Relaxed surfaces of SiGeMo6 (Pm-3)

Miller indices refer to the conventional cell with roughly a = 4.9 Å. A slab's termination, or an adsorbate's site, needn't be the most stable one. Unless it was free, the lattice is the bulk crystal's, which may come from another functional.

A (100) slab (2 Ge, 12 Mo and 2 Si atoms), relaxed in r2SCAN with the first 8 atoms held:
16
Lattice="4.9091 0 0 0 4.9091 0 0 0 23.1595" pbc="T T F"
Ge 2.455 2.455 5.972
Mo 1.23 0 6.256
Mo 3.679 0 6.256
Mo 0 2.455 7.174
Si 0 0 8.495
Mo 2.455 1.216 8.495
Mo 2.455 3.693 8.495
Mo 0 2.455 9.71
Ge 2.455 2.455 10.939
Mo 1.213 0 10.992
Mo 3.696 0 10.992
Mo 0 2.455 12.2
Mo 2.455 1.212 13.368
Mo 2.455 3.697 13.368
Si 0 0 13.539
Mo 0 2.455 14.48

A (100) slab (2 Ge, 12 Mo and 2 Si atoms), relaxed in r2SCAN with the first 8 atoms held:
16
Lattice="4.9091 0 0 0 4.9091 0 0 0 23.1595" pbc="T T F"
Mo 0 2.455 6.194
Si 0 0 7.146
Mo 2.455 1.207 7.31
Mo 2.455 3.702 7.31
Mo 0 2.455 8.472
Mo 1.216 0 9.71
Mo 3.693 0 9.71
Ge 2.455 2.455 9.71
Mo 0 2.455 11.057
Si 0 0 12.111
Mo 2.455 1.233 12.148
Mo 2.455 3.676 12.148
Mo 0 2.455 13.539
Mo 1.225 0 14.388
Mo 3.684 0 14.388
Ge 2.455 2.455 14.677

A (100) slab with H2O added as an adsorbate (4 Ge, 2 H, 24 Mo, 1 O and 4 Si atoms), relaxed in r2SCAN with the first 16 atoms held:
35
Lattice="4.9091 4.9091 0 -4.9091 4.9091 0 0 0 23.1595" pbc="T T F"
Ge -2.455 2.455 5.972
Ge 2.455 2.455 5.972
Mo -3.679 4.909 6.256
Mo -1.23 4.909 6.256
Mo 1.23 4.909 6.256
Mo 3.679 4.909 6.256
Mo 0 2.455 7.174
Mo 0 7.364 7.174
Si 0 0 8.495
Mo -2.455 3.693 8.495
Mo 2.455 3.693 8.495
Si 0 4.909 8.495
Mo -2.455 6.125 8.495
Mo 2.455 6.125 8.495
Mo 0 2.455 9.71
Mo 0 7.364 9.71
Ge -2.452 2.454 10.937
Ge 2.453 2.456 10.937
Mo -3.699 4.909 10.985
Mo -1.218 4.905 10.99
Mo 1.21 4.908 10.988
Mo 3.692 4.912 10.989
Mo 0.001 2.455 12.208
Mo -0.002 7.363 12.198
Mo -2.437 6.118 13.344
Mo -2.468 3.692 13.385
Mo 2.466 3.703 13.358
Mo 2.45 6.135 13.379
Si -0.001 4.884 13.527
Si 4.901 4.915 13.521
Mo -0.171 2.446 14.532
Mo 0.038 7.357 14.473
H 1.878 2.233 16.097
O 1.015 1.917 16.445
H -3.787 5.862 16.446

A (100) slab with H2O added as an adsorbate (4 Ge, 2 H, 24 Mo, 1 O and 4 Si atoms), relaxed in r2SCAN with the first 16 atoms held:
35
Lattice="4.9091 4.9091 0 -4.9091 4.9091 0 0 0 23.1595" pbc="T T F"
Mo 0 2.455 6.194
Mo 0 7.364 6.194
Si 0 0 7.146
Si 0 4.909 7.146
Mo -2.455 3.702 7.31
Mo 2.455 3.702 7.31
Mo -2.455 6.116 7.31
Mo 2.455 6.116 7.31
Mo 0 2.455 8.472
Mo 0 7.364 8.472
Ge -2.455 2.455 9.71
Ge 2.455 2.455 9.71
Mo -3.693 4.909 9.71
Mo -1.216 4.909 9.71
Mo 1.216 4.909 9.71
Mo 3.693 4.909 9.71
Mo 0 2.452 11.056
Mo 0 7.366 11.056
Si 0.001 0 12.139
Mo -2.467 3.683 12.144
Mo 2.468 3.683 12.144
Si 0.001 4.909 12.103
Mo -2.467 6.135 12.144
Mo 2.468 6.135 12.144
Mo 0 2.454 13.529
Mo 0 7.364 13.529
Mo -3.609 4.909 14.404
Mo -1.209 4.909 14.395
Mo 1.209 4.909 14.396
Mo 3.61 4.909 14.403
Ge -2.454 2.455 14.662
Ge 2.455 2.454 14.662
O 0 0 16.4
H 0.001 0.791 16.951
H 0.001 9.027 16.951

A (100) slab with NH3 added as an adsorbate (4 Ge, 3 H, 24 Mo, 1 N and 4 Si atoms), relaxed in r2SCAN with the first 16 atoms held:
36
Lattice="4.9091 4.9091 0 -4.9091 4.9091 0 0 0 23.1595" pbc="T T F"
Ge -2.455 2.455 5.972
Ge 2.455 2.455 5.972
Mo -3.679 4.909 6.256
Mo -1.23 4.909 6.256
Mo 1.23 4.909 6.256
Mo 3.679 4.909 6.256
Mo 0 2.455 7.174
Mo 0 7.364 7.174
Si 0 0 8.495
Mo -2.455 3.693 8.495
Mo 2.455 3.693 8.495
Si 0 4.909 8.495
Mo -2.455 6.125 8.495
Mo 2.455 6.125 8.495
Mo 0 2.455 9.71
Mo 0 7.364 9.71
Ge -2.452 2.462 10.94
Ge 2.452 2.462 10.94
Mo -3.692 4.912 10.986
Mo -1.214 4.91 10.987
Mo 1.214 4.911 10.987
Mo 3.692 4.912 10.986
Mo 0.001 2.463 12.2
Mo 0 7.374 12.198
Mo -2.437 3.711 13.4
Mo 2.438 3.711 13.4
Mo -2.452 6.132 13.358
Mo 2.453 6.132 13.359
Si 0.001 0.02 13.474
Si 0.001 4.928 13.531
Mo -0.004 2.534 14.543
Mo 0.001 7.405 14.469
H -4.092 5.565 16.413
H 4.083 5.577 16.422
N 0 1.259 16.476
H 0.008 1.734 17.372

A (100) slab with NH3 added as an adsorbate (4 Ge, 3 H, 24 Mo, 1 N and 4 Si atoms), relaxed in r2SCAN with the first 16 atoms held:
36
Lattice="4.9091 4.9091 0 -4.9091 4.9091 0 0 0 23.1595" pbc="T T F"
Mo 0 2.455 6.194
Mo 0 7.364 6.194
Si 0 0 7.146
Si 0 4.909 7.146
Mo -2.455 3.702 7.31
Mo 2.455 3.702 7.31
Mo -2.455 6.116 7.31
Mo 2.455 6.116 7.31
Mo 0 2.455 8.472
Mo 0 7.364 8.472
Ge -2.455 2.455 9.71
Ge 2.455 2.455 9.71
Mo -3.693 4.909 9.71
Mo -1.216 4.909 9.71
Mo 1.216 4.909 9.71
Mo 3.693 4.909 9.71
Mo 0 2.456 11.053
Mo 0 7.363 11.054
Si 0 0.001 12.106
Mo -2.444 3.683 12.145
Mo 2.444 3.683 12.145
Si 0 4.909 12.129
Mo -2.442 6.136 12.148
Mo 2.442 6.136 12.148
Mo 0 2.457 13.521
Mo 0 7.368 13.524
Mo -3.7 4.912 14.402
Mo -1.282 4.912 14.4
Mo 1.282 4.912 14.4
Mo 3.7 4.912 14.402
Ge -2.452 2.459 14.668
Ge 2.452 2.459 14.668
N 0 4.98 16.529
H -0.819 5.505 16.838
H 0.819 5.505 16.838
H 0 4.072 16.979

A (100) slab with NH3 added as an adsorbate (4 Ge, 3 H, 24 Mo, 1 N and 4 Si atoms), relaxed in r2SCAN with the first 16 atoms held:
36
Lattice="4.9091 4.9091 0 -4.9091 4.9091 0 0 0 23.1595" pbc="T T F"
Mo 0 2.455 6.194
Mo 0 7.364 6.194
Si 0 0 7.146
Si 0 4.909 7.146
Mo -2.455 3.702 7.31
Mo 2.455 3.702 7.31
Mo -2.455 6.116 7.31
Mo 2.455 6.116 7.31
Mo 0 2.455 8.472
Mo 0 7.364 8.472
Ge -2.455 2.455 9.71
Ge 2.455 2.455 9.71
Mo -3.693 4.909 9.71
Mo -1.216 4.909 9.71
Mo 1.216 4.909 9.71
Mo 3.693 4.909 9.71
Mo 0.002 2.453 11.056
Mo 0.002 7.365 11.057
Mo -2.46 3.68 12.147
Mo 2.462 3.683 12.149
Si -4.877 4.909 12.123
Si 0.004 4.909 12.104
Mo -2.46 6.137 12.147
Mo 2.462 6.135 12.149
Mo -0.005 2.45 13.527
Mo -0.005 7.369 13.528
Mo -1.229 4.909 14.377
Mo 1.187 4.909 14.406
Mo 3.629 4.91 14.359
Mo -3.709 4.909 14.485
Ge -2.449 2.454 14.667
Ge -2.449 7.364 14.667
N -4.25 4.912 16.758
H 0.201 0.861 17.045
H 0.081 9.037 17.04
H -3.365 4.845 17.248
